Relaxed surfaces of Ag2HgSnTe2S2 (C2)

Miller indices refer to the conventional cell with roughly a = 13.9 Å, b = 6.2 Å, c = 6.2 Å, beta = 115.5°. A slab's termination, or an adsorbate's site, needn't be the most stable one. Unless it was free, the lattice is the bulk crystal's, which may come from another functional.

A (100) slab (6 Ag, 3 Hg, 6 S, 3 Sn and 6 Te atoms), relaxed in r2SCAN+rVV10:
24
Lattice="6.0254 0 0 0 6.0368 0 0 0 32.9277" pbc="T T F"
Ag 0.189 0.15 8.468
Te 4.449 2.055 8.463
S 1.736 4.45 8.84
Hg 3.208 0.213 10.19
Sn 0.189 3.267 10.289
S 1.417 1.661 11.642
Te 4.592 4.676 12.047
Ag 2.829 2.865 13.306
Ag 5.894 0.743 13.411
Te 1.564 4.959 14.722
S 4.422 1.886 15.044
Sn 3.19 0.34 16.464
Hg 0.091 3.358 16.464
S 4.422 4.831 17.884
Te 1.564 1.758 18.205
Ag 5.894 5.974 19.517
Ag 2.829 3.852 19.622
Te 4.592 2.041 20.88
S 1.417 5.055 21.286
Sn 0.189 3.45 22.639
Hg 3.208 0.467 22.738
S 1.736 2.267 24.088
Ag 0.189 0.53 24.46
Te 4.449 4.662 24.465

A (110) slab (12 Ag, 6 Hg, 12 S, 6 Sn and 12 Te atoms), relaxed in r2SCAN+rVV10 with the first 22 atoms held:
48
Lattice="7.481 0 0 -2.7924 11.1261 0 0 0 30.6587" pbc="T T F"
S -0.094 4.961 11.741
S 2.25 10.524 11.741
Hg 3.78 1.559 12.62
Hg -1.356 7.123 12.62
Te 1.124 0.919 13.159
Te 3.468 6.482 13.159
Ag 0.322 3.532 13.746
Ag 2.666 9.095 13.746
Te 5.271 2.691 14.682
Te 0.135 8.254 14.682
Sn 3.707 4.866 15.401
Sn -1.43 10.429 15.401
S 1.433 4.178 15.922
S 3.777 9.741 15.922
Ag 5.031 0.517 16.423
Ag -0.105 6.08 16.423
S 2.616 0.42 17.161
S 4.96 5.983 17.161
Hg 1.354 2.582 18.039
Hg 3.698 8.145 18.039
Te 6.178 1.942 18.579
Te 1.042 7.505 18.579
Te 5.858 5.372 7.549
Te 0.758 10.612 7.571
Hg 5.894 0.539 8.219
Te 2.37 7.105 8.891
Ag 3.259 1.735 8.971
Te 0.43 1.951 9.178
Ag 5.047 7.388 9.17
Sn 6.138 4.081 9.853
Sn 1.031 9.166 10.053
S 3.931 3.299 10.659
S -1.31 8.919 10.689
Ag 2.308 5.266 10.887
Ag 4.576 10.914 10.868
Ag 5.525 4.654 19.214
Ag 0.195 10.126 19.22
Te 2.917 3.654 20.072
Te 5.123 9.275 20.136
Sn 1.164 5.716 20.713
Sn 6.527 0.487 20.907
Ag 4.781 6.843 21.39
S 1.295 11.104 21.36
S -0.992 5.085 21.491
Ag 2.022 1.709 21.684
Hg 1.82 8.916 22.052
S 2.484 6.726 22.567
S 0.05 1.098 22.913

A (11-2) slab (8 Ag, 4 Hg, 8 S, 4 Sn and 8 Te atoms), relaxed in r2SCAN+rVV10 with the first 13 atoms held:
32
Lattice="7.481 0 0 -0.2837 11.3957 0 0 0 24.6279" pbc="T T F"
Te 6.357 8.091 10.336
Ag 4.732 3.004 10.357
Hg 3.701 7.38 10.779
Ag 2.45 11.32 10.961
S 5.149 0.655 11.097
S 3.622 4.873 11.643
Sn 1.348 4.166 12.137
Te 2.21 8.993 12.491
Te 1.586 1.535 12.982
Ag 7.159 7.843 13.002
Hg 6.411 0.824 13.424
Ag 5.16 4.763 13.607
S 0.094 5.495 13.743
Te 4.44 11.152 7.233
Te 4.322 2.463 7.492
S 3.069 7.263 8.307
Ag 2.219 9.485 8.537
Hg 1.938 2.616 8.755
S 1.123 0.044 8.953
Ag 0.888 6.694 9.112
Sn 6.068 10.715 9.489
Te -0.09 4.169 9.756
S 5.965 9.687 14.299
Sn 3.661 8.964 14.846
Te 5.085 2.434 15.233
Ag 2.552 1.263 15.676
Hg 1.821 5.021 15.665
Ag 0.348 10.181 15.726
Te 4.157 6.416 15.819
S 2.588 10.294 16.552
Sn 7.132 1.36 16.933
S 1.408 3.051 17.118

A (22-1) slab (8 Ag, 4 Hg, 8 S, 4 Sn and 8 Te atoms), relaxed in r2SCAN+rVV10 with the first 13 atoms held:
32
Lattice="7.481 0 0 -0.3659 11.4654 0 0 0 24.3673" pbc="T T F"
Ag 4.367 11.132 10.37
Te 7.264 0.85 10.797
Hg 6.045 7.435 11.074
Te 1.22 8.255 11.248
Ag 0.023 3.588 11.304
S 2.438 4.022 11.908
Sn 0.982 10.739 12.459
S 3.622 0.125 12.593
Ag 2.022 6.229 13
Te 4.554 7.413 13.427
Hg 3.701 2.533 13.704
Te 6.357 3.352 13.877
Ag 4.794 10.152 13.934
S 0.908 9.746 7.29
Sn 6.577 8.116 7.639
Te 2.473 5.575 7.716
Te 3.963 1.596 8.449
Ag 0.008 5.45 8.579
Ag 2.445 8.19 8.63
Hg 1.591 0.226 8.797
S 4.848 8.926 9.26
Sn 3.546 4.024 9.718
S 5.779 4.96 10.169
S -0.288 10.645 14.523
Ag 0.531 1.59 15.084
Sn 5.984 5.797 15.19
S 0.85 6.709 15.238
Hg 1.551 9.09 15.698
Te 2.88 1.883 16.345
Ag 2.81 5.862 16.276
Te 3.481 10.751 16.576
S 4.925 5.63 17.275

A (001) slab (12 Ag, 6 Hg, 12 S, 6 Sn and 12 Te atoms), relaxed in r2SCAN+rVV10 with the first 22 atoms held:
48
Lattice="7.481 0 0 2.628 11.0304 0 0 0 30.7999" pbc="T T F"
Te 7.182 1.414 11.937
Te 4.755 6.929 11.937
Hg 1.192 3.651 12.667
Hg 6.246 9.166 12.667
Te 3.848 3.239 13.396
Te 8.903 8.754 13.396
Ag 7.422 0.106 14.396
Ag 4.996 5.621 14.396
S 7.411 4.915 14.628
S 4.984 10.43 14.628
Sn 3.61 1.335 15.4
Sn 8.664 6.851 15.4
S 5.884 0.951 16.172
S 3.457 6.467 16.172
Ag 6.995 3.209 16.404
Ag 4.568 8.724 16.404
Te 2.045 2.445 17.404
Te 7.1 7.961 17.404
Hg 3.536 4.682 18.133
Hg 8.591 10.197 18.133
Te 6.193 4.27 18.863
Te 3.766 9.785 18.863
Te 1.582 1.955 7.62
Te 6.635 7.253 7.711
Hg 4.356 8.373 8.37
S 5.081 3.802 9.041
S 2.484 9.576 9.197
Ag 2.609 3.867 9.294
Ag 7.334 9.364 9.279
Sn 1.29 0.565 9.847
Sn 6.303 5.59 10.011
S 8.652 5.393 10.663
S 6.15 10.946 10.724
Ag 4.663 2.207 10.896
Ag 2.195 7.707 10.918
Ag 2.176 1.18 19.909
Ag 7.366 6.666 19.89
S 4.652 0.429 20.072
S 2.31 5.919 20.079
Sn 6.06 2.293 20.819
Sn 3.383 7.978 20.935
Ag 2.28 3.837 21.431
S 5.814 7.753 21.596
Ag 7.902 9.689 21.596
S 0.732 1.931 21.788
Hg 5.371 5.578 22.432
Te 4.528 3.173 23.023
Te 2.087 8.462 23.228

A (20-1) slab (16 Ag, 8 Hg, 16 S, 8 Sn and 16 Te atoms), relaxed in r2SCAN+rVV10:
64
Lattice="6.0254 0 0 0 13.8934 0 0 0 35.9542" pbc="T T F"
S 4.193 4.847 7.686
S 1.29 11.863 8.063
Hg 3.058 13.381 8.496
Ag 6.009 3.992 8.874
Te 1.369 7.466 8.883
Ag 2.474 9.89 9.083
Te 5.045 1.042 9.246
Sn 3.228 5.633 9.686
Sn 0.124 12.508 10.159
Te 4.658 10.235 10.615
Te 1.781 3.407 10.672
Ag 3.256 1.086 11.437
Ag 0.361 7.99 11.358
S 4.465 6.323 11.733
S 1.64 13.136 11.948
Hg 6.023 4.443 12.561
Hg 3.148 11.057 12.841
S 4.55 2.307 13.281
S 1.442 9.206 13.292
Ag 2.76 7.068 13.407
Ag 0.026 0.338 13.586
Te 1.532 5.053 14.861
Te 4.714 12.075 14.863
Sn 3.214 2.876 15.232
Sn 0.194 9.783 15.314
Te 4.502 7.638 15.65
Te 1.656 0.668 15.843
Ag 5.819 5.633 17.03
Ag 2.964 12.354 17.059
S 4.477 3.508 17.227
S 1.517 10.338 17.27
Hg 0.126 1.643 17.955
Hg 3.138 8.311 17.999
S 1.464 6.445 18.727
S 4.53 13.509 18.685
Ag 2.806 4.321 18.924
Ag 5.976 11.493 18.895
Te 4.669 9.286 20.111
Te 1.49 2.316 20.304
Sn 3.207 0.17 20.64
Sn 0.201 7.078 20.722
Te 4.544 4.901 21.094
Te 1.701 11.772 21.091
Ag 3.038 9.616 22.368
Ag 5.772 2.886 22.547
S 4.455 0.747 22.662
S 1.537 7.646 22.674
Hg 0.135 12.79 23.114
Hg 3.01 5.511 23.393
S 4.653 10.711 24.006
S 1.452 3.631 24.221
Ag 0.243 8.868 24.518
Ag 3.374 1.964 24.597
Te 4.794 6.547 25.282
Te 1.645 13.612 25.339
Sn 3.137 11.34 25.795
Sn 0.215 4.321 26.268
Te 2.032 8.912 26.708
Ag 5.487 0.064 26.871
Te 4.382 2.488 27.071
Ag 2.996 5.962 27.08
Hg 0.046 10.466 27.458
S 4.302 11.985 27.892
S 1.181 5.107 28.268

A (51-3) slab (12 Ag, 6 Hg, 12 S, 6 Sn and 12 Te atoms), relaxed in r2SCAN+rVV10 with the first 19 atoms held:
48
Lattice="7.5719 0 0 -2.1171 16.4108 0 0 0 24.8202" pbc="T T F"
Ag 0.12 8.916 10.36
Hg 1.518 13.185 10.83
Sn 6.331 5.049 10.854
Ag 5.25 0.571 11.137
Te 1.418 4.292 11.08
S 0.119 0.052 11.227
S 3.963 12.241 11.245
Te 2.584 8.174 11.452
Ag 5.295 14.137 12.175
Hg 1.238 1.995 12.645
Sn 3.934 10.27 12.669
Te -0.979 9.513 12.895
S 5.293 5.274 13.042
Ag 2.852 5.792 12.952
S 3.682 1.052 13.06
Te 0.187 13.395 13.267
Ag 5.015 2.948 13.99
Hg 6.413 7.217 14.46
Sn 1.536 15.491 14.485
S 2.601 6.056 7.228
Te 3.836 10.269 7.49
S 1.441 1.564 7.629
Sn 1.01 9.901 7.581
Te 4.782 14.426 7.918
Ag 0.583 6.718 8.227
Ag 2.196 3.904 8.304
Hg 6.92 2.291 8.41
Hg 3.605 7.782 8.709
Ag 5.352 11.969 9.11
Te 2.12 15.249 9.066
Sn -0.781 15.923 9.135
S 6.174 7.065 9.506
S 0.18 11.312 9.456
Te 4.745 3.085 9.635
S 1.286 6.395 14.819
Te 4.036 14.358 14.781
S 2.833 10.331 14.912
Ag 0.245 11.114 14.931
Te -0.051 2.309 15.101
Ag 3.226 7.884 15.412
Ag -1.739 16.058 15.735
Hg 4.761 11.177 16.075
Te 3.994 3.924 16.515
Sn 1.15 4.569 16.489
S 0.562 15.936 16.639
Ag -0.274 13.693 16.791
Te 5.043 6.463 16.852
S -0.796 11.418 17.212
